Relaxed structures from a DFT study of TaI5 adsorbed on α-cristobalite SiO2(101) with 4.9 single silanols per nm²

They can include metastable forms and reference structures, such as a clean host or a free molecule. Learned potentials proposed many of the starting structures, and made any amorphous part.

A slab (H16I5O64Si32Ta), relaxed in r2SCAN+rVV10 with the first 40 atoms held:
118
Lattice="12.8567 0 0 -2.0524 12.6918 0 0 0 29" pbc="T T F"
H 7.08 2.814 5
H 3.353 5.987 5
H -0.375 9.16 5
H 8.755 12.333 5
H 1.73 0.184 5.474
H 10.859 3.357 5.474
H 7.132 6.53 5.474
H 3.405 9.703 5.474
O 5.86 1.102 6.332
O 2.133 4.275 6.332
O 11.262 7.448 6.332
O 7.535 10.621 6.332
Si 6.589 2.542 6.355
Si 2.862 5.715 6.355
Si -0.866 8.888 6.355
Si 8.264 12.061 6.355
Si 2.254 0.294 6.843
O 9.267 0.518 6.773
Si 11.383 3.467 6.843
O 5.539 3.691 6.773
Si 7.656 6.64 6.843
O 1.812 6.864 6.773
Si 3.929 9.813 6.843
O 10.941 10.037 6.773
O 0 2.816 6.898
O 9.129 5.989 6.898
O 5.402 9.162 6.898
O 1.675 12.335 6.898
Si 5.232 0.017 7.345
O 2.383 1.84 7.29
Si 1.505 3.19 7.345
O 11.512 5.013 7.29
Si 10.634 6.363 7.345
O 7.785 8.186 7.29
Si 6.907 9.536 7.345
O 4.058 11.358 7.29
O 7.806 2.577 7.414
O 4.078 5.75 7.414
O 0.351 8.923 7.414
O 9.48 12.096 7.414
Si 9.109 1.722 7.844
Si 10.777 11.238 7.845
O 10.408 2.678 7.864
Si 5.375 4.893 7.859
O 6.682 5.842 7.865
Si 1.645 8.065 7.851
O 2.956 9.013 7.866
O -0.773 12.189 7.864
O 5.285 0.614 8.849
O 1.551 3.835 8.82
O 10.644 6.973 8.84
O 6.953 10.161 8.833
O 8.937 1.127 9.333
O 1.399 7.511 9.347
O 10.541 10.66 9.329
O 5.164 4.353 9.37
O 0.151 2.101 10.193
O 5.601 8.379 10.197
O 1.8 11.575 10.203
Si 4.638 0.294 10.291
Si 0.91 3.529 10.263
O 9.273 5.297 10.336
Si 10.047 6.719 10.317
Si 6.342 9.816 10.279
O -0.129 4.7 10.643
O 3.63 1.489 10.677
O 9.042 7.92 10.697
O 5.249 10.951 10.668
Si 11.097 10.832 10.837
Si 9.454 1.315 10.853
Si 5.671 4.476 10.907
O 3.431 7.02 10.928
Si 1.945 7.641 10.863
O -0.304 10.149 10.948
O 7.15 3.857 11.045
O 10.931 0.709 11.072
O -1.586 12.39 11.233
Si 12.481 1.071 11.334
O 9.522 2.86 11.287
Si 4.944 7.409 11.318
O 2.061 9.184 11.347
Si 1.209 10.558 11.325
O 5.798 0.236 11.433
O 2.084 3.522 11.373
Si 8.677 4.236 11.412
O 5.749 6.016 11.412
O 11.247 6.734 11.399
O 7.484 9.881 11.414
Si 5.121 12.151 11.73
O 8.412 0.467 11.759
Si 3.381 2.649 11.78
Si -0.324 5.836 11.784
O 0.972 6.806 11.842
Si 8.829 9.063 11.823
O 10.071 10.1 11.836
O 4.664 3.63 11.851
O 5.007 8.295 12.69
O 1.305 11.363 12.731
O -0.171 1.764 12.796
O 8.718 4.82 12.915
H 0.728 1.727 13.153
O 2.996 1.977 13.211
O -0.631 5.144 13.217
O 8.67 8.336 13.25
H 5.019 10.419 13.161
O 5.083 11.393 13.236
H -0.432 4.207 13.31
H 9.532 5.197 13.263
H 3.404 1.131 13.425
H 5.216 7.893 13.54
H 1.666 10.949 13.526
H 8.237 8.793 13.982
I 6.674 1.728 14.557
I 8.034 12.496 14.646
Ta 5.501 12.034 15.405
I 6.246 9.351 15.736
I 2.918 11.121 15.815
I 5.829 12.688 17.929

A slab (H16I5O64Si32Ta), relaxed in r2SCAN+rVV10 with the first 40 atoms held:
118
Lattice="12.8567 0 0 -2.0524 12.6918 0 0 0 29" pbc="T T F"
H 7.08 2.814 5
H 3.353 5.987 5
H -0.375 9.16 5
H 8.755 12.333 5
H 1.73 0.184 5.474
H 10.859 3.357 5.474
H 7.132 6.53 5.474
H 3.405 9.703 5.474
O 5.86 1.102 6.332
O 2.133 4.275 6.332
O 11.262 7.448 6.332
O 7.535 10.621 6.332
Si 6.589 2.542 6.355
Si 2.862 5.715 6.355
Si -0.866 8.888 6.355
Si 8.264 12.061 6.355
Si 2.254 0.294 6.843
O 9.267 0.518 6.773
Si 11.383 3.467 6.843
O 5.539 3.691 6.773
Si 7.656 6.64 6.843
O 1.812 6.864 6.773
Si 3.929 9.813 6.843
O 10.941 10.037 6.773
O 0 2.816 6.898
O 9.129 5.989 6.898
O 5.402 9.162 6.898
O 1.675 12.335 6.898
Si 5.232 0.017 7.345
O 2.383 1.84 7.29
Si 1.505 3.19 7.345
O 11.512 5.013 7.29
Si 10.634 6.363 7.345
O 7.785 8.186 7.29
Si 6.907 9.536 7.345
O 4.058 11.358 7.29
O 7.806 2.577 7.414
O 4.078 5.75 7.414
O 0.351 8.923 7.414
O 9.48 12.096 7.414
Si 9.11 1.723 7.843
Si 10.774 11.235 7.849
O 10.409 2.678 7.864
Si 5.378 4.893 7.856
O 6.682 5.846 7.863
Si 1.647 8.065 7.853
O 2.954 9.017 7.865
O -0.775 12.186 7.866
O 5.259 0.616 8.849
O 1.543 3.818 8.829
O 10.67 6.997 8.825
O 6.922 10.176 8.829
O 8.94 1.143 9.337
O 10.516 10.647 9.328
O 5.193 4.335 9.362
O 1.431 7.5 9.351
O 0.182 2.066 10.229
O 9.281 5.258 10.215
O 5.563 8.398 10.187
O 1.773 11.596 10.227
Si 4.613 0.316 10.299
Si 0.914 3.51 10.279
Si 10.031 6.694 10.27
Si 6.307 9.833 10.277
O -0.14 4.677 10.649
O 8.985 7.862 10.639
O 3.617 1.519 10.695
O 5.232 10.967 10.709
Si 11.07 10.778 10.841
Si 9.463 1.317 10.857
Si 5.697 4.491 10.896
Si 1.942 7.644 10.88
O -0.32 10.114 10.922
O 3.429 7.039 11.02
O 10.934 0.705 11.073
O 7.181 3.891 11.083
O 9.546 2.863 11.305
Si 4.959 7.42 11.338
O 2.047 9.191 11.346
Si 1.179 10.556 11.327
O -1.624 12.328 11.268
O 5.789 0.282 11.423
Si 12.487 1.035 11.36
O 2.085 3.539 11.393
Si 8.724 4.251 11.364
O 5.791 6.04 11.353
O 11.202 6.711 11.383
O 7.472 9.868 11.391
Si 5.1 12.191 11.749
O 8.415 0.478 11.757
Si 3.396 2.684 11.802
O 4.682 3.664 11.841
Si -0.353 5.832 11.766
O 0.937 6.806 11.83
Si 8.782 8.999 11.779
O 10.06 9.99 11.827
O 1.235 11.341 12.737
O -0.164 1.714 12.826
O 8.917 4.972 12.814
O 5.059 8.213 12.76
H 0.724 1.642 13.203
H 9.796 4.888 13.208
O -0.717 5.157 13.201
O 8.463 8.304 13.209
O 3.027 2.063 13.254
H 8.751 7.393 13.332
H 5.873 8.133 13.273
H 4.906 10.549 13.282
O 5.014 11.517 13.283
H -0.307 4.313 13.415
H 1.563 10.95 13.553
H 3.601 1.399 13.652
I 6.957 2.017 14.445
I 8.017 12.378 14.68
Ta 5.449 12.256 15.461
I 2.7 11.929 15.798
I 5.685 9.579 15.919
I 7.909 0.323 17.942

A slab (H16I5O64Si32Ta), relaxed in r2SCAN+rVV10 with the first 40 atoms held:
118
Lattice="12.8567 0 0 -2.0524 12.6918 0 0 0 29" pbc="T T F"
H 7.08 2.814 5
H 3.353 5.987 5
H -0.375 9.16 5
H 8.755 12.333 5
H 1.73 0.184 5.474
H 10.859 3.357 5.474
H 7.132 6.53 5.474
H 3.405 9.703 5.474
O 5.86 1.102 6.332
O 2.133 4.275 6.332
O 11.262 7.448 6.332
O 7.535 10.621 6.332
Si 6.589 2.542 6.355
Si 2.862 5.715 6.355
Si -0.866 8.888 6.355
Si 8.264 12.061 6.355
Si 2.254 0.294 6.843
O 9.267 0.518 6.773
Si 11.383 3.467 6.843
O 5.539 3.691 6.773
Si 7.656 6.64 6.843
O 1.812 6.864 6.773
Si 3.929 9.813 6.843
O 10.941 10.037 6.773
O 0 2.816 6.898
O 9.129 5.989 6.898
O 5.402 9.162 6.898
O 1.675 12.335 6.898
Si 5.232 0.017 7.345
O 2.383 1.84 7.29
Si 1.505 3.19 7.345
O 11.512 5.013 7.29
Si 10.634 6.363 7.345
O 7.785 8.186 7.29
Si 6.907 9.536 7.345
O 4.058 11.358 7.29
O 7.806 2.577 7.414
O 4.078 5.75 7.414
O 0.351 8.923 7.414
O 9.48 12.096 7.414
Si 9.11 1.723 7.843
Si 10.774 11.236 7.849
O 10.409 2.679 7.864
Si 5.378 4.893 7.855
O 6.681 5.846 7.863
Si 1.648 8.065 7.853
O 2.954 9.017 7.865
O -0.774 12.186 7.866
O 5.259 0.619 8.848
O 1.543 3.819 8.829
O 10.67 6.998 8.825
O 6.917 10.18 8.829
O 8.942 1.143 9.337
O 10.518 10.648 9.328
O 5.191 4.332 9.36
O 1.435 7.499 9.351
O 0.187 2.066 10.231
O 9.283 5.259 10.214
O 5.567 8.4 10.19
O 1.777 11.598 10.23
Si 4.615 0.32 10.299
Si 0.917 3.511 10.28
Si 10.033 6.695 10.27
Si 6.306 9.837 10.278
O -0.138 4.676 10.65
O 8.986 7.863 10.643
O 3.616 1.521 10.695
O 5.231 10.969 10.717
Si 11.072 10.779 10.841
Si 9.466 1.317 10.857
Si 5.7 4.488 10.892
Si 1.946 7.643 10.881
O -0.318 10.114 10.921
O 3.434 7.041 11.024
O 10.937 0.705 11.073
O 7.184 3.886 11.074
O 9.551 2.864 11.302
O 5.798 6.038 11.344
Si 4.965 7.419 11.34
O 2.049 9.191 11.346
Si 1.182 10.556 11.326
O -1.621 12.328 11.269
O 5.792 0.292 11.42
Si 12.49 1.035 11.362
O 2.089 3.544 11.392
Si 8.726 4.25 11.361
O 11.205 6.712 11.383
O 7.476 9.874 11.387
O 8.419 0.479 11.757
Si 3.399 2.687 11.802
O 4.686 3.664 11.84
Si -0.351 5.832 11.766
O 0.94 6.806 11.829
Si 8.783 9.003 11.778
O 10.064 9.989 11.828
Si 5.1 12.197 11.751
O 1.241 11.341 12.736
O -0.163 1.713 12.828
O 8.913 4.97 12.812
O 5.073 8.201 12.765
H 0.725 1.644 13.204
H 9.788 4.882 13.212
O -0.714 5.158 13.202
O 8.454 8.315 13.21
O 3.03 2.069 13.256
H 8.742 7.405 13.343
H 5.902 8.141 13.258
H 4.895 10.572 13.302
O 5.005 11.54 13.29
H -0.301 4.316 13.417
H 1.537 10.938 13.559
H 3.606 1.409 13.661
I 6.992 2.056 14.433
I 8.009 12.365 14.688
Ta 5.437 12.295 15.465
I 2.68 12.027 15.786
I 5.613 9.614 15.936
I 7.905 0.365 17.943

A slab (H16I5O64Si32Ta), relaxed in r2SCAN+rVV10 with the first 40 atoms held:
118
Lattice="12.8567 0 0 -2.0524 12.6918 0 0 0 29" pbc="T T F"
H 7.08 2.814 5
H 3.353 5.987 5
H -0.375 9.16 5
H 8.755 12.333 5
H 1.73 0.184 5.474
H 10.859 3.357 5.474
H 7.132 6.53 5.474
H 3.405 9.703 5.474
O 5.86 1.102 6.332
O 2.133 4.275 6.332
O 11.262 7.448 6.332
O 7.535 10.621 6.332
Si 6.589 2.542 6.355
Si 2.862 5.715 6.355
Si -0.866 8.888 6.355
Si 8.264 12.061 6.355
Si 2.254 0.294 6.843
O 9.267 0.518 6.773
Si 11.383 3.467 6.843
O 5.539 3.691 6.773
Si 7.656 6.64 6.843
O 1.812 6.864 6.773
Si 3.929 9.813 6.843
O 10.941 10.037 6.773
O 0 2.816 6.898
O 9.129 5.989 6.898
O 5.402 9.162 6.898
O 1.675 12.335 6.898
Si 5.232 0.017 7.345
O 2.383 1.84 7.29
Si 1.505 3.19 7.345
O 11.512 5.013 7.29
Si 10.634 6.363 7.345
O 7.785 8.186 7.29
Si 6.907 9.536 7.345
O 4.058 11.358 7.29
O 7.806 2.577 7.414
O 4.078 5.75 7.414
O 0.351 8.923 7.414
O 9.48 12.096 7.414
Si 9.105 1.721 7.855
O 10.409 2.674 7.864
Si 5.372 4.892 7.85
O 6.681 5.841 7.866
Si 1.652 8.066 7.852
O 2.954 9.022 7.862
Si 10.78 11.238 7.855
O -0.774 12.193 7.864
O 5.259 0.661 8.821
O 1.523 3.828 8.825
O 10.659 6.974 8.838
O 6.944 10.171 8.825
O 5.125 4.323 9.341
O 8.911 1.173 9.365
O 1.474 7.499 9.352
O 10.589 10.674 9.359
O 0.066 2.166 10.242
O 5.511 8.472 10.229
O 1.733 11.681 10.213
Si 4.577 0.401 10.253
Si 0.856 3.583 10.269
O 9.186 5.332 10.275
Si 10.008 6.731 10.293
Si 6.271 9.902 10.26
O 3.561 1.605 10.593
O -0.156 4.79 10.613
O 9.001 7.956 10.613
O 5.233 11.098 10.577
Si 9.367 1.354 10.909
Si 5.633 4.497 10.867
Si 1.945 7.716 10.888
Si 11.058 10.881 10.897
O 7.102 3.852 11.014
O 10.846 0.76 11.146
O 3.418 7.107 11.137
O -0.325 10.276 11.145
O 5.774 6.053 11.28
O 2.062 9.284 11.265
O -1.692 12.445 11.285
O 5.737 0.402 11.381
Si 12.394 1.138 11.384
O 9.454 2.907 11.359
O 2.021 3.588 11.391
Si 8.614 4.288 11.375
O 11.16 6.736 11.423
Si 4.971 7.451 11.376
O 7.424 9.934 11.395
Si 1.223 10.656 11.369
Si 4.999 12.216 11.725
O 8.325 0.518 11.824
Si 3.331 2.717 11.75
O 4.609 3.708 11.842
Si -0.348 5.905 11.783
O 0.887 6.948 11.828
Si 8.751 9.076 11.754
O 10.006 10.095 11.847
O -0.26 1.835 12.843
O 8.736 5.056 12.804
O 5.207 8.155 12.829
O 1.453 11.369 12.82
O 4.648 11.476 13.132
H 0.642 1.849 13.19
O 2.998 1.98 13.163
O -0.48 5.199 13.23
H 6.11 8.108 13.172
O 8.409 8.356 13.174
H 2.352 11.309 13.172
H 3.305 1.072 13.274
H -0.604 4.244 13.252
H 8.789 7.482 13.324
H 4.99 10.584 13.27
H 8.951 4.528 13.585
I 6.634 2.225 14.686
I 8.121 12.021 14.756
I 10.225 3.098 15.412
Ta 8.575 0.987 16.017
I 4.808 11.72 16.698
I 9.086 1.432 18.575
